Relaxed structures: P63/mmc Mg(0001) on Pm-3n Mo3Ge(100)

15 cells of Mg(0001) on 5 of Mo3Ge(100), with [25-70] along [012]; the film is strained by −0.7% and −4.5% in the plane and +1.2% along its normal. The learned potential PET-MAD placed the film on the substrate, for up to three pairs of terminations. DFT then relaxed up to 6 Å on each side of the interface, with the rest of the substrate held and the rest of the film rigid, and the same atoms of each slab alone.

The interface (Ge25Mg75Mo75), relaxed in r2SCAN+rVV10:
175
Lattice="4.9318 9.8635 0 -9.8635 4.9318 0 0 0 38.4" pbc="T T F"
Ge -2.465 2.467 7.511
Ge -7.397 7.399 7.511
Ge -2.465 7.399 7.511
Ge 2.466 7.399 7.511
Ge -2.465 12.331 7.511
Mo -8.619 4.929 7.726
Mo -6.171 4.933 7.723
Mo -3.687 4.929 7.726
Mo -1.239 4.933 7.723
Mo 1.245 4.929 7.726
Mo -6.171 9.865 7.723
Mo -3.687 9.861 7.726
Mo -1.239 9.865 7.723
Mo 1.244 9.861 7.726
Mo 3.693 9.865 7.723
Mo -4.93 2.466 8.516
Mo 0.002 2.466 8.516
Mo -4.93 7.397 8.516
Mo 0.002 7.397 8.516
Mo -4.93 12.329 8.516
Mo -2.465 1.24 9.94
Mo -7.397 3.698 9.941
Mo -2.465 3.697 9.941
Mo -7.396 6.171 9.94
Mo -2.465 6.171 9.94
Mo 2.467 6.171 9.94
Mo -7.397 8.629 9.941
Mo -2.465 8.629 9.941
Mo 2.467 8.629 9.941
Mo -2.464 11.103 9.94
Ge -9.862 4.932 10
Ge -4.93 4.932 10
Ge 0.002 4.932 10
Ge -4.93 9.864 10
Ge 0.002 9.864 10
Mo -4.932 2.466 11.074
Mo 0 2.466 11.074
Mo -4.932 7.398 11.074
Mo 0 7.398 11.074
Mo -4.932 12.33 11.074
Ge -2.466 2.466 12.357
Mo -8.631 4.932 12.357
Mo -6.165 4.932 12.357
Mo -3.699 4.932 12.357
Mo -1.233 4.932 12.357
Mo 1.233 4.932 12.357
Ge -7.398 7.398 12.357
Ge -2.466 7.398 12.357
Ge 2.466 7.398 12.357
Mo -6.165 9.864 12.357
Mo -3.699 9.864 12.357
Mo -1.233 9.863 12.357
Mo 1.233 9.864 12.357
Mo 3.699 9.864 12.357
Ge -2.466 12.329 12.357
Mo -4.932 2.469 13.562
Mo -0.001 2.48 13.566
Mo -4.927 7.398 13.584
Mo -0.007 7.398 13.577
Mo -4.934 12.316 13.564
Ge 4.925 9.864 14.748
Mo -2.483 1.245 14.803
Mo -7.386 3.697 14.789
Mo -2.465 3.698 14.831
Ge -4.927 4.942 14.839
Ge 0 4.944 14.828
Mo -7.395 6.177 14.797
Mo -2.473 6.167 14.844
Mo 2.457 6.17 14.834
Mo -7.392 8.628 14.836
Mo -2.464 8.628 14.837
Mo 2.458 8.622 14.801
Ge -4.937 9.849 14.831
Ge -0.007 9.86 14.826
Mo -2.472 11.098 14.817
Mo -4.934 2.472 16.024
Mo -0.001 2.481 16.014
Mo -0.009 7.397 16.046
Mo -4.943 12.316 16.011
Mo -4.927 7.399 16.072
Mo -8.636 4.94 17.104
Mo 3.694 9.873 17.122
Mo -6.203 4.935 17.268
Mo -3.706 4.894 17.334
Mo -1.249 4.914 17.284
Mo 1.247 4.906 17.291
Ge -7.381 7.366 17.328
Ge -2.47 7.388 17.344
Ge 2.439 7.433 17.33
Mo -6.187 9.88 17.302
Mo -3.687 9.881 17.279
Mo -1.235 9.905 17.283
Mo 1.261 9.87 17.26
Ge -2.494 12.374 17.285
Ge -2.463 2.437 17.352
Mo 0.004 2.35 18.411
Mo -4.961 2.49 18.381
Mo -4.968 12.448 18.409
Mo -4.89 7.385 18.488
Mo -0.036 7.392 18.456
Mg -2.374 8.749 19.728
Mg -8.233 4.926 19.829
Mg -2.562 6 19.824
Mg -2.475 11.691 19.834
Mg 2.45 6.558 19.874
Mg -7.319 8.136 19.878
Mg 3.246 9.791 19.856
Mg -2.624 2.997 20.03
Mg 0.043 4.803 20.007
Mg -4.942 9.933 19.973
Mg 0.255 10.088 20.036
Mg -5.233 4.822 20.057
Mg 0.016 2.121 21.114
Mg -0.066 7.476 21.15
Mg -4.96 12.654 21.128
Mg -4.77 7.427 21.599
Mg -0.631 12.188 22.094
Mg -2.8 9.798 22.685
Mg -2.707 1.491 22.918
Mg -6.71 5.214 22.902
Mg -3.796 4.533 22.984
Mg -7.722 8.045 23.125
Mg 2.918 8.367 23.103
Mg -5.745 10.362 23.067
Mg -0.9 3.904 23.18
Mg 1.157 6.001 23.241
Mg -1.974 6.857 23.228
Mg 0.174 0.524 23.335
Mg 0.065 9.268 23.324
Mg -3.442 12.627 23.416
Mg 0.432 2.55 25.755
Mg -2.527 3.208 25.755
Mg -5.486 3.866 25.755
Mg -8.445 4.523 25.755
Mg 2.405 4.852 25.755
Mg -0.554 5.51 25.755
Mg -3.513 6.167 25.755
Mg -6.472 6.825 25.755
Mg 1.418 7.811 25.755
Mg -1.541 8.469 25.755
Mg -4.5 9.126 25.755
Mg 3.391 10.113 25.755
Mg 0.432 10.77 25.755
Mg -2.527 11.428 25.755
Mg -5.486 12.085 25.755
Mg 0.159 0.814 28.379
Mg -2.8 1.472 28.379
Mg -0.828 3.773 28.379
Mg -3.787 4.431 28.379
Mg -6.746 5.088 28.379
Mg 1.145 6.075 28.379
Mg -1.814 6.732 28.379
Mg -4.773 7.39 28.379
Mg -7.732 8.047 28.379
Mg 3.118 8.376 28.379
Mg 0.159 9.034 28.379
Mg -2.8 9.691 28.379
Mg -5.76 10.349 28.379
Mg -0.828 11.993 28.379
Mg -3.787 12.65 28.379
Mg 0.43 2.55 31.026
Mg -2.529 3.208 31.026
Mg -5.488 3.865 31.026
Mg -8.447 4.523 31.026
Mg 2.403 4.851 31.026
Mg -0.556 5.509 31.026
Mg -3.515 6.167 31.026
Mg -6.474 6.824 31.026
Mg 1.417 7.811 31.026
Mg -1.542 8.468 31.026
Mg -4.501 9.126 31.026
Mg 3.389 10.112 31.026
Mg 0.43 10.77 31.026
Mg -2.529 11.427 31.026
Mg -5.488 12.085 31.026

The strained slab of P63/mmc Mg(0001) alone (Mg75), relaxed in r2SCAN+rVV10:
75
Lattice="4.9318 9.8635 0 -9.8635 4.9318 0 0 0 24" pbc="T T F"
Mg 0.403 2.543 6.736
Mg -2.556 3.2 6.739
Mg -5.515 3.859 6.738
Mg -8.475 4.518 6.734
Mg 2.378 4.847 6.739
Mg -0.583 5.5 6.734
Mg -3.542 6.16 6.732
Mg -6.501 6.818 6.736
Mg -1.57 8.461 6.734
Mg -4.53 9.119 6.736
Mg 3.361 10.106 6.739
Mg 0.402 10.763 6.739
Mg -2.557 11.421 6.734
Mg -5.516 12.079 6.736
Mg 1.388 7.807 6.751
Mg 0.167 0.821 9.381
Mg -2.792 1.478 9.383
Mg -0.82 3.78 9.383
Mg -3.779 4.438 9.38
Mg -6.738 5.095 9.381
Mg 1.152 6.08 9.383
Mg -1.805 6.739 9.376
Mg -4.764 7.397 9.38
Mg -7.724 8.053 9.381
Mg 3.124 8.384 9.384
Mg 0.164 9.04 9.38
Mg -2.793 9.699 9.381
Mg -5.751 10.357 9.382
Mg -0.82 11.999 9.382
Mg -3.779 12.658 9.377
Mg 0.414 2.546 11.998
Mg -2.545 3.203 11.998
Mg -5.504 3.861 11.998
Mg -8.463 4.519 11.998
Mg 2.387 4.847 11.998
Mg -0.572 5.505 11.998
Mg -3.531 6.162 11.998
Mg -6.491 6.82 11.998
Mg 1.4 7.806 11.998
Mg -1.559 8.464 11.998
Mg -4.518 9.121 11.998
Mg 3.373 10.108 11.998
Mg 0.414 10.765 11.998
Mg -2.545 11.423 11.998
Mg -5.504 12.08 11.998
Mg 0.141 0.809 14.621
Mg -2.818 1.467 14.621
Mg -0.846 3.768 14.621
Mg -3.805 4.426 14.621
Mg -6.764 5.083 14.621
Mg 1.127 6.07 14.621
Mg -1.832 6.727 14.621
Mg -4.791 7.385 14.621
Mg -7.75 8.043 14.621
Mg 3.1 8.371 14.621
Mg 0.141 9.029 14.621
Mg -2.819 9.687 14.621
Mg -5.778 10.344 14.621
Mg -0.846 11.988 14.621
Mg -3.805 12.646 14.621
Mg 0.412 2.545 17.268
Mg -2.547 3.203 17.268
Mg -5.506 3.861 17.268
Mg -8.465 4.518 17.268
Mg 2.385 4.847 17.268
Mg -0.574 5.504 17.268
Mg -3.533 6.162 17.268
Mg -6.492 6.82 17.268
Mg 1.399 7.806 17.268
Mg -1.56 8.463 17.268
Mg -4.52 9.121 17.268
Mg 3.371 10.107 17.268
Mg 0.412 10.765 17.268
Mg -2.547 11.422 17.268
Mg -5.506 12.08 17.268

The interface (Ge25Mg75Mo75), relaxed in r2SCAN+rVV10:
175
Lattice="4.9318 9.8635 0 -9.8635 4.9318 0 0 0 38.4" pbc="T T F"
Mo -4.928 2.466 7.343
Mo 0.004 2.466 7.343
Mo -4.928 7.398 7.343
Mo 0.003 7.398 7.343
Mo -4.928 12.329 7.343
Ge -0.004 0.002 8.057
Ge -4.936 4.934 8.057
Ge -0.004 4.934 8.057
Ge -4.936 9.866 8.057
Ge -0.004 9.866 8.057
Mo -7.4 3.707 8.527
Mo -2.468 3.707 8.527
Mo -7.398 6.156 8.532
Mo -2.466 6.156 8.532
Mo 2.466 6.156 8.532
Mo -7.4 8.639 8.527
Mo -2.468 8.639 8.527
Mo 2.464 8.639 8.527
Mo -2.466 11.088 8.532
Mo 2.466 11.088 8.532
Mo -4.93 2.467 9.652
Mo 0.001 2.467 9.652
Mo -4.93 7.398 9.652
Mo 0.002 7.398 9.652
Mo -4.93 12.33 9.652
Mo -8.655 4.933 10.844
Mo -6.14 4.932 10.842
Mo -3.723 4.933 10.844
Mo -1.208 4.932 10.842
Mo 1.209 4.933 10.844
Mo -6.14 9.864 10.842
Mo -3.723 9.864 10.844
Mo -1.208 9.864 10.842
Mo 1.209 9.864 10.844
Mo 3.724 9.864 10.842
Ge -2.463 2.468 10.916
Ge -7.394 7.4 10.916
Ge -2.463 7.4 10.916
Ge 2.469 7.4 10.916
Ge -2.463 12.331 10.916
Mo -4.929 2.465 12.128
Mo 0.002 2.465 12.128
Mo -4.929 7.396 12.128
Mo 0.002 7.396 12.128
Mo -4.929 12.328 12.128
Ge 0 0 13.334
Mo -2.466 1.233 13.334
Mo -7.398 3.699 13.334
Mo -2.466 3.699 13.334
Ge -4.932 4.932 13.334
Ge 0 4.932 13.334
Mo -7.398 6.165 13.334
Mo -2.466 6.165 13.334
Mo 2.466 6.165 13.334
Mo -7.398 8.631 13.334
Mo -2.466 8.631 13.334
Mo 2.466 8.631 13.334
Ge -4.932 9.864 13.334
Ge 0 9.864 13.334
Mo -2.466 11.097 13.334
Mo 0.02 2.465 14.639
Mo -0.011 7.399 14.647
Mo -4.918 12.329 14.643
Mo -0.017 12.329 14.639
Mo -4.936 7.397 14.662
Ge -2.461 2.466 15.708
Mo -3.699 4.924 15.747
Mo -1.235 4.928 15.734
Mo 1.239 4.937 15.74
Ge 2.458 7.398 15.726
Mo -6.172 9.871 15.749
Mo 1.227 9.866 15.748
Mo 3.707 9.865 15.746
Mo -8.619 4.939 15.783
Mo -6.174 4.929 15.776
Ge -7.389 7.4 15.787
Ge -2.471 7.395 15.764
Mo -3.691 9.861 15.769
Mo -1.243 9.851 15.781
Ge -2.467 12.325 15.809
Mo -0.023 12.295 17.138
Mo -4.91 12.366 17.143
Mo 0.008 2.473 17.152
Mo -4.94 7.391 17.204
Mo 0.001 7.395 17.184
Mo 2.524 8.718 18.036
Mo 2.428 11.069 18.031
Mo -2.445 3.648 18.063
Ge -4.912 4.903 18.146
Ge 0.012 4.939 18.116
Mo -2.468 6.048 18.083
Mo 2.45 6.238 18.105
Mo -7.403 8.734 18.136
Ge -4.967 9.887 18.111
Ge 0.027 0.053 18.211
Mo -7.388 3.721 18.229
Mo -7.367 6.19 18.199
Mo -2.513 8.573 18.162
Ge -0.028 9.811 18.208
Mo -2.489 11.027 18.222
Mg 0.312 11.917 20.033
Mg 0.344 3.079 20.123
Mg -5.444 12.655 20.069
Mg -0.638 6.553 20.293
Mg -3.602 7.059 20.539
Mg 1.46 8.558 20.638
Mg -1.676 1.027 20.735
Mg -5.7 4.803 20.729
Mg -8.555 5.219 20.744
Mg -6.562 7.632 20.718
Mg -1.468 9.474 20.725
Mg -4.37 9.885 20.7
Mg -2.576 4.205 20.8
Mg 2.248 5.48 20.817
Mg -2.573 12.263 20.878
Mg 0.215 1.743 23.138
Mg -0.687 4.692 23.065
Mg 0.297 9.972 23.119
Mg -5.674 11.249 23.115
Mg -5.646 3.001 23.192
Mg -1.738 7.621 23.185
Mg -4.719 8.26 23.204
Mg 3.229 9.227 23.226
Mg -2.71 2.393 23.294
Mg -3.735 5.358 23.257
Mg -6.721 5.963 23.32
Mg 1.215 6.978 23.257
Mg -7.65 8.905 23.347
Mg -2.714 10.545 23.344
Mg -3.71 13.523 23.321
Mg -1.484 1.126 25.823
Mg 0.489 3.427 25.823
Mg -2.47 4.085 25.823
Mg -5.429 4.742 25.823
Mg -8.388 5.4 25.823
Mg 2.462 5.729 25.823
Mg -0.497 6.386 25.823
Mg -3.457 7.044 25.823
Mg -6.416 7.701 25.823
Mg 1.475 8.688 25.823
Mg -1.484 9.345 25.823
Mg -4.443 10.003 25.823
Mg 0.489 11.647 25.823
Mg -2.47 12.304 25.823
Mg -5.429 12.962 25.823
Mg 0.216 1.691 28.447
Mg -2.744 2.348 28.447
Mg -5.703 3.006 28.447
Mg -0.771 4.65 28.447
Mg -3.73 5.307 28.447
Mg -6.689 5.965 28.447
Mg 1.202 6.951 28.447
Mg -1.757 7.609 28.447
Mg -4.716 8.266 28.447
Mg -7.675 8.924 28.447
Mg 3.175 9.253 28.447
Mg 0.216 9.91 28.447
Mg -2.744 10.568 28.447
Mg -5.703 11.226 28.447
Mg -3.73 13.527 28.447
Mg -1.486 1.125 31.093
Mg 0.487 3.427 31.093
Mg -2.472 4.084 31.093
Mg -5.431 4.742 31.093
Mg -8.39 5.399 31.093
Mg 2.46 5.728 31.093
Mg -0.499 6.386 31.093
Mg -3.458 7.043 31.093
Mg -6.417 7.701 31.093
Mg 1.474 8.687 31.093
Mg -1.485 9.345 31.093
Mg -4.445 10.002 31.093
Mg 0.487 11.646 31.093
Mg -2.472 12.304 31.093
Mg -5.431 12.961 31.093
